Relaxed surfaces of TiV3C (Pnma)

Miller indices refer to the conventional cell with roughly a = 7.7 Å, b = 3.1 Å, c = 10.4 Å. A slab's termination, or an adsorbate's site, needn't be the most stable one. Unless it was free, the lattice is the bulk crystal's, which may come from another functional.

A (100) slab with H added as an adsorbate (C16HTi16V48), relaxed in r2SCAN with the first 40 atoms held:
81
Lattice="6.076 0 0 0 10.3499 0 0 0 29.1949" pbc="T T F"
V 0.76 9.722 6.119
V 3.798 9.722 6.119
V 2.279 7.835 6.495
V 5.317 7.835 6.495
V 2.279 2.469 6.868
V 5.317 2.469 6.868
C 0.76 1.149 7.074
C 3.798 1.149 7.074
Ti 0.76 5.551 7.169
Ti 3.798 5.551 7.169
Ti 2.279 0.087 8.245
Ti 5.317 0.087 8.245
V 0.76 8.103 8.335
V 3.798 8.103 8.335
C 2.279 6.549 8.482
C 5.317 6.549 8.482
V 0.76 2.367 8.763
V 3.798 2.367 8.763
V 2.279 4.341 9.025
V 5.317 4.341 9.025
V 0.76 5.989 9.913
V 3.798 5.989 9.913
V 2.279 7.953 10.315
V 5.317 7.953 10.315
C 0.76 3.842 10.546
C 3.798 3.842 10.546
V 2.279 2.26 10.682
V 5.317 2.26 10.682
Ti 0.76 10.105 10.91
Ti 3.798 10.105 10.91
Ti 2.279 4.947 11.961
Ti 5.317 4.947 11.961
V 0.76 7.425 12.199
V 3.798 7.425 12.199
C 2.279 8.991 12.292
C 5.317 8.991 12.292
V 0.76 2.787 12.555
V 3.798 2.787 12.555
V 2.279 0.83 12.945
V 5.317 0.83 12.945
V 0.76 9.52 13.749
V 3.798 9.519 13.749
V 2.278 7.563 14.14
V 5.317 7.563 14.14
C 0.76 1.361 14.402
C 3.798 1.36 14.401
V 2.278 2.927 14.495
V 5.317 2.927 14.495
Ti 0.76 5.403 14.737
Ti 3.798 5.403 14.735
Ti 2.279 0.249 15.782
Ti 5.316 0.249 15.782
V 0.76 8.09 16.012
V 3.798 8.09 16.014
C 2.279 6.507 16.151
C 5.316 6.507 16.151
V 0.76 2.4 16.382
V 3.798 2.4 16.377
V 2.28 4.361 16.787
V 5.315 4.361 16.787
V 0.76 6.009 17.671
V 3.798 6.013 17.674
V 2.276 7.991 17.93
V 5.319 7.991 17.93
C 0.76 3.789 18.224
C 3.798 3.805 18.217
V 2.281 2.245 18.358
V 5.314 2.245 18.358
Ti 0.76 10.269 18.428
Ti 3.798 10.261 18.387
Ti 2.274 4.802 19.531
Ti 5.321 4.802 19.531
C 2.27 9.223 19.604
C 5.325 9.223 19.604
V 0.76 7.895 19.828
V 3.798 7.941 19.85
V 0.76 2.513 20.207
V 3.798 2.481 20.219
V 2.326 0.628 20.595
V 5.269 0.628 20.595
H 0.76 1.201 21.549

A (100) slab with H added as an adsorbate (C16HTi16V48), relaxed in r2SCAN with the first 40 atoms held:
81
Lattice="6.076 0 0 0 10.3499 0 0 0 29.1949" pbc="T T F"
V 0.76 9.722 6.119
V 3.798 9.722 6.119
V 2.279 7.835 6.495
V 5.317 7.835 6.495
V 2.279 2.469 6.868
V 5.317 2.469 6.868
C 0.76 1.149 7.074
C 3.798 1.149 7.074
Ti 0.76 5.551 7.169
Ti 3.798 5.551 7.169
Ti 2.279 0.087 8.245
Ti 5.317 0.087 8.245
V 0.76 8.103 8.335
V 3.798 8.103 8.335
C 2.279 6.549 8.482
C 5.317 6.549 8.482
V 0.76 2.367 8.763
V 3.798 2.367 8.763
V 2.279 4.341 9.025
V 5.317 4.341 9.025
V 0.76 5.989 9.913
V 3.798 5.989 9.913
V 2.279 7.953 10.315
V 5.317 7.953 10.315
C 0.76 3.842 10.546
C 3.798 3.842 10.546
V 2.279 2.26 10.682
V 5.317 2.26 10.682
Ti 0.76 10.105 10.91
Ti 3.798 10.105 10.91
Ti 2.279 4.947 11.961
Ti 5.317 4.947 11.961
V 0.76 7.425 12.199
V 3.798 7.425 12.199
C 2.279 8.991 12.292
C 5.317 8.991 12.292
V 0.76 2.787 12.555
V 3.798 2.787 12.555
V 2.279 0.83 12.945
V 5.317 0.83 12.945
V 3.798 9.52 13.749
V 0.76 9.52 13.752
V 2.278 7.561 14.138
V 5.317 7.561 14.138
C 0.76 1.358 14.403
C 3.798 1.358 14.402
V 2.279 2.924 14.496
V 5.316 2.924 14.496
Ti 0.76 5.402 14.732
Ti 3.798 5.403 14.736
Ti 2.28 0.246 15.784
Ti 5.315 0.246 15.784
V 0.76 8.091 16.01
V 3.798 8.091 16.009
C 2.279 6.507 16.143
C 5.316 6.507 16.143
V 0.76 2.389 16.382
V 3.798 2.398 16.381
V 2.281 4.362 16.786
V 5.314 4.362 16.786
V 0.76 6.002 17.664
V 3.798 6.017 17.66
V 2.271 7.979 17.928
V 5.324 7.979 17.928
C 0.76 3.792 18.193
C 3.798 3.818 18.228
V 2.283 2.242 18.363
V 5.312 2.242 18.363
Ti 3.798 10.247 18.446
Ti 0.76 10.262 18.45
Ti 2.252 4.788 19.545
Ti 5.343 4.788 19.545
C 2.28 9.19 19.622
C 5.315 9.19 19.622
V 3.798 7.837 19.803
V 0.76 7.904 19.847
V 3.798 2.45 20.197
V 0.76 2.527 20.171
V 2.301 0.598 20.595
V 5.294 0.598 20.595
H 0.76 4.344 20.777

A (100) slab with H added as an adsorbate (C16HTi16V48), relaxed in r2SCAN with the first 40 atoms held:
81
Lattice="6.076 0 0 0 10.3499 0 0 0 29.1949" pbc="T T F"
V 0.76 9.722 6.119
V 3.798 9.722 6.119
V 2.279 7.835 6.495
V 5.317 7.835 6.495
V 2.279 2.469 6.868
V 5.317 2.469 6.868
C 0.76 1.149 7.074
C 3.798 1.149 7.074
Ti 0.76 5.551 7.169
Ti 3.798 5.551 7.169
Ti 2.279 0.087 8.245
Ti 5.317 0.087 8.245
V 0.76 8.103 8.335
V 3.798 8.103 8.335
C 2.279 6.549 8.482
C 5.317 6.549 8.482
V 0.76 2.367 8.763
V 3.798 2.367 8.763
V 2.279 4.341 9.025
V 5.317 4.341 9.025
V 0.76 5.989 9.913
V 3.798 5.989 9.913
V 2.279 7.953 10.315
V 5.317 7.953 10.315
C 0.76 3.842 10.546
C 3.798 3.842 10.546
V 2.279 2.26 10.682
V 5.317 2.26 10.682
Ti 0.76 10.105 10.91
Ti 3.798 10.105 10.91
Ti 2.279 4.947 11.961
Ti 5.317 4.947 11.961
V 0.76 7.425 12.199
V 3.798 7.425 12.199
C 2.279 8.991 12.292
C 5.317 8.991 12.292
V 0.76 2.787 12.555
V 3.798 2.787 12.555
V 2.279 0.83 12.945
V 5.317 0.83 12.945
V 0.759 9.521 13.75
V 3.798 9.521 13.75
V 2.279 7.557 14.131
V 5.317 7.558 14.131
C 0.76 1.356 14.406
C 3.797 1.356 14.406
V 2.279 2.92 14.503
V 5.317 2.919 14.502
Ti 0.76 5.397 14.721
Ti 3.797 5.397 14.721
Ti 2.279 0.242 15.79
Ti 5.317 0.239 15.786
V 0.757 8.09 16
V 3.8 8.09 16
C 2.279 6.506 16.125
C 5.317 6.505 16.124
V 0.762 2.383 16.398
V 3.795 2.383 16.398
V 5.317 4.334 16.77
V 2.279 4.355 16.785
V 0.753 6.006 17.624
V 3.804 6.006 17.624
V 5.317 7.94 17.939
V 2.279 7.965 17.926
C 0.766 3.819 18.23
C 3.791 3.819 18.23
V 5.317 2.25 18.386
V 2.279 2.266 18.392
Ti 0.743 10.234 18.468
Ti 3.814 10.234 18.468
Ti 5.317 4.818 19.51
Ti 2.279 4.95 19.55
C 5.317 9.116 19.629
C 2.279 9.221 19.598
V 0.851 7.815 19.873
V 3.706 7.815 19.873
V 0.764 2.526 20.221
V 3.793 2.526 20.221
V 5.317 0.564 20.573
V 2.279 0.658 20.568
H 2.279 6.726 20.628
